Relaxed point defects in Hf4Li7CuO12 (P2)

Each is one defect in a periodic cell, named by the atoms that it adds and removes. Nearby atoms may have rearranged, and its site needn't be the most stable one. Unless it was free, the lattice is the bulk crystal's, which may come from another functional.

Hf in place of one Cu atom (Cu3Hf17Li28O48, charge +2, atomic moments summing to 0.8 μB), loosely relaxed in r2SCAN:
96
Lattice="4.1335 0 -9.9266 -10.7767 0 -0.0381 -3.3216 9.0123 -4.9823" pbc="T T T"
O -6.558 6.784 -13.62
O -1.161 6.771 -13.61
O -9.259 8.388 -13.594
O -3.873 8.366 -13.573
Li -8.377 6.855 -12.588
Li -5.521 5.139 -12.519
Li -0.211 5.171 -12.468
Li -2.842 6.866 -12.495
Hf -5.585 8.219 -12.504
Hf -0.224 8.178 -12.421
O -4.589 3.835 -11.259
O 0.747 3.804 -11.275
O -10.038 6.754 -11.308
O -1.969 8.361 -11.277
O -2.075 2.259 -11.189
O -7.529 5.143 -11.156
O -2.206 5.163 -11.172
O -7.292 8.226 -11.177
O -4.888 6.734 -11.12
Hf -6.636 0.806 -9.969
Li -3.966 2.178 -9.964
Li -6.542 3.692 -10.048
Li -1.149 3.782 -10.028
Hf -9.388 5.288 -9.997
Hf -3.809 5.299 -9.954
Li -3.907 8.361 -9.985
Hf -1.258 0.855 -9.948
Li 1.464 2.161 -9.944
Hf -6.733 6.649 -9.907
Cu -1.198 6.686 -9.93
Li -9.499 8.378 -9.845
O -5.702 5.207 -8.866
O -2.963 0.668 -8.767
O 2.433 0.665 -8.762
O -0.31 5.144 -8.764
O -5.83 2.276 -8.742
O -0.447 2.253 -8.702
O -8.69 3.837 -8.663
O -8.529 6.775 -8.677
O -5.963 8.294 -8.717
O -11.305 8.384 -8.66
O -3.304 3.84 -8.631
O -3.219 6.758 -8.628
Li 0.464 0.704 -7.499
Li -7.714 2.339 -7.519
Li -2.294 2.331 -7.483
Hf -5.023 3.665 -7.467
Hf 0.371 3.666 -7.462
Li -10.381 6.863 -7.467
Hf -2.263 8.179 -7.471
Li -5.1 0.697 -7.4
Li -2.284 5.18 -7.443
Li -4.897 6.864 -7.356
Hf -7.686 8.241 -7.416
Li -7.89 5.134 -7.305
O -4.201 2.223 -6.256
O -1.326 3.841 -6.272
O -6.72 3.856 -6.32
O -12.108 6.769 -6.33
O -6.718 6.795 -6.308
O -9.42 8.38 -6.314
O -4.007 8.372 -6.329
O -7.004 0.661 -6.161
O -1.653 0.674 -6.162
O 1.22 2.248 -6.22
O -9.675 5.146 -6.202
O -4.322 5.145 -6.188
Hf -8.727 0.837 -5.018
Hf -3.322 0.904 -4.975
Li -6.044 2.18 -4.979
Li -0.613 2.205 -4.985
Li -8.756 3.789 -4.979
Li -3.311 3.866 -4.992
Hf -11.393 5.34 -5.013
Hf -6.031 5.348 -4.993
Cu -8.724 6.669 -5.006
Cu -3.313 6.656 -4.997
Li -11.4 8.339 -5.019
Li -5.98 8.347 -5.001
O -5.001 0.676 -3.806
O 0.356 0.658 -3.801
O -7.89 2.251 -3.767
O -7.748 5.157 -3.806
O -2.33 5.152 -3.787
O -2.459 2.236 -3.737
O -10.709 3.829 -3.721
O -5.336 3.833 -3.711
Li -1.543 0.688 -2.572
Li -9.734 2.315 -2.526
Li -4.339 2.349 -2.486
Hf -7.039 3.649 -2.544
Hf -1.639 3.669 -2.491
Li -7.129 0.701 -2.444
O -11.576 2.257 -1.293
O -9.055 0.665 -1.208
O -3.677 0.688 -1.156

One Cu vacancy (Cu7Hf32Li56O96, charge -1), relaxed in r2SCAN:
191
Lattice="8.7099 -9.0123 5.0014 8.7099 9.0123 5.0014 -12.8435 0 4.9253" pbc="T T T"
O 0.698 -0.649 1.341
Li 1.678 -2.14 2.506
Hf -1.022 -0.829 2.515
Li -3.709 0.711 2.481
Li 1.735 0.665 2.452
Li 4.376 2.29 2.527
O 5.371 -2.238 3.642
O 2.669 -0.666 3.638
O -2.76 -0.64 3.641
O 5.32 -5.175 3.692
O -0.067 -2.248 3.661
O 2.533 2.208 3.732
O -2.882 2.259 3.713
O -0.025 3.813 3.664
O 5.323 3.836 3.708
O 2.363 -3.867 3.811
O -5.765 0.689 3.785
O -0.374 0.658 3.834
O 5.051 0.659 3.802
O 2.38 5.094 3.821
Li 3.525 -5.18 4.847
Li 6.209 -0.678 4.839
Li -10.139 -0.673 4.914
Hf -7.474 0.856 4.932
Li -4.775 2.213 4.925
Li -2.034 3.808 4.93
Hf 8.705 -8.202 5.006
Li 6.038 -6.826 5.009
Hf 0.646 -3.679 4.991
Hf 6.117 -3.645 4.982
Cu 3.368 -2.344 4.991
Li -4.849 -0.665 5.02
Li 0.576 -0.674 5.036
Hf -2.101 0.822 4.984
Hf 3.354 0.788 4.983
Hf 8.708 0.837 5.006
Li 0.64 2.133 4.983
Li 6.021 2.181 4.988
Li 3.38 3.768 4.963
Li 8.684 3.816 5.028
Hf 0.65 5.319 4.963
Hf 6.01 5.346 5.016
Cu 3.3 6.655 4.968
Cu 8.692 6.668 5.037
Cu -2.14 -2.355 5.081
O -1.087 -3.872 6.122
O 4.364 -3.854 6.131
O -9.165 0.657 6.114
O -3.804 0.674 6.14
O 1.642 0.661 6.134
O -1.073 5.135 6.124
O 7.011 -8.35 6.183
O 9.569 -6.798 6.249
O 4.196 -6.738 6.215
O 9.684 -3.923 6.231
O -9.417 -2.248 6.244
O -6.74 -0.623 6.239
O 6.997 0.674 6.165
O -1.262 2.247 6.223
O 4.185 2.233 6.216
O -6.657 2.26 6.21
O 9.525 2.29 6.249
O 4.293 5.129 6.174
O 9.702 5.156 6.177
O 1.271 -5.173 6.329
O 6.751 -5.17 6.292
O -4.092 -2.252 6.303
O 1.324 -2.244 6.316
O 6.776 -2.238 6.295
O 4.019 -0.65 6.335
O -1.402 -0.632 6.321
O -4.11 3.838 6.273
O 1.308 3.819 6.291
O 6.702 3.847 6.32
O 1.353 6.772 6.287
O 6.711 6.776 6.342
O 4.024 8.401 6.332
O 9.431 -0.564 6.353
Li 7.916 -3.823 7.305
Li -3.125 -6.698 7.426
Hf -5.828 -5.379 7.433
Li -8.451 -3.841 7.397
Li 5.006 -2.134 7.441
Li 10.326 -2.145 7.443
Hf -8.45 -0.838 7.411
Hf 7.713 -0.845 7.445
Li -5.729 0.725 7.372
Li 5.112 0.675 7.374
Li -3.122 2.355 7.449
Hf -5.813 3.685 7.447
Hf -0.409 3.664 7.449
Li -3.115 5.181 7.439
Li -0.412 6.886 7.427
Li 7.694 -6.688 7.505
Li 2.285 -6.611 7.469
Hf 10.405 -5.381 7.497
Hf -0.46 -5.308 7.476
Hf 5.026 -5.303 7.461
Li 2.26 -3.846 7.491
Li 13.017 -3.84 7.543
Li -5.753 -2.147 7.491
Li -0.431 -2.128 7.503
Hf -3.136 -0.84 7.491
Hf 2.286 -0.824 7.471
Hf 13.025 -0.833 7.526
Li 2.283 2.305 7.461
Li 7.696 2.347 7.496
Hf 4.981 3.658 7.482
Hf 10.377 3.688 7.492
Li 2.289 5.167 7.463
Li 4.981 6.889 7.505
Hf 2.287 8.199 7.467
Li -3.337 -3.821 7.626
Li -0.539 0.684 7.563
Li 10.299 0.728 7.563
Li 7.632 5.178 7.553
O -2.181 -5.168 8.647
O 3.297 -5.174 8.612
O 8.673 -2.254 8.628
O -2.197 -2.235 8.641
O 3.237 -2.244 8.631
O -4.856 -0.565 8.581
O 0.551 -0.646 8.603
O 5.979 -0.642 8.614
O -2.124 3.848 8.616
O 3.266 3.822 8.638
O -2.141 6.773 8.599
O 3.227 6.772 8.642
O 0.552 8.398 8.6
O -4.993 -6.797 8.683
O 0.371 -6.742 8.723
O -5.104 -3.923 8.699
O 13.989 -2.244 8.694
O 11.312 -0.621 8.696
O 0.392 2.237 8.711
O 5.828 2.24 8.712
O -4.961 2.289 8.693
O 11.226 2.264 8.729
O 8.677 3.837 8.671
O -2.441 -8.351 8.756
O 0.214 -3.855 8.8
O 5.654 -3.867 8.816
O -2.424 0.678 8.771
O 2.929 0.662 8.803
O 8.374 0.672 8.799
O 13.737 0.66 8.826
O 0.28 5.131 8.761
O 5.656 5.127 8.805
O -5.127 5.156 8.76
Li -1.466 -6.834 9.924
Li -4.122 -5.192 9.92
Cu 6.691 -2.358 9.879
Li 3.961 -0.674 9.933
Li 9.431 -0.668 9.907
Li 3.933 2.131 9.948
Li -1.451 2.195 9.946
Li 1.22 3.774 9.948
Hf -1.438 5.343 9.92
Hf 3.922 -3.68 9.953
Hf -1.537 -3.641 9.952
Cu 1.204 -2.351 9.957
Li 14.693 -0.669 10.039
Hf 1.215 0.795 9.952
Hf 6.667 0.812 9.952
Hf 12.044 0.861 10.004
Li 9.34 2.212 10.01
Li 6.589 3.801 10.018
Hf 3.93 5.32 9.965
Cu 1.268 6.657 9.966
Li 1.041 -5.186 10.094
Li -1.633 -0.672 10.096
O 2.201 -3.873 11.129
O -0.479 0.662 11.136
O 4.942 0.656 11.108
O 2.202 5.097 11.108
O -0.743 -5.175 11.239
O 10.336 0.688 11.151
O 2.044 2.214 11.197
O 7.449 2.253 11.225
O -0.756 3.836 11.233
O -0.796 -2.236 11.296
O 4.63 -2.247 11.285
O 1.906 -0.661 11.298
O 7.33 -0.644 11.299
O 4.604 3.814 11.266
Li 2.898 -2.136 12.444
Hf 5.594 -0.833 12.43
Li 0.192 2.3 12.404
Li 2.842 0.668 12.484
Li 8.28 0.707 12.457
O 3.873 -0.65 13.6
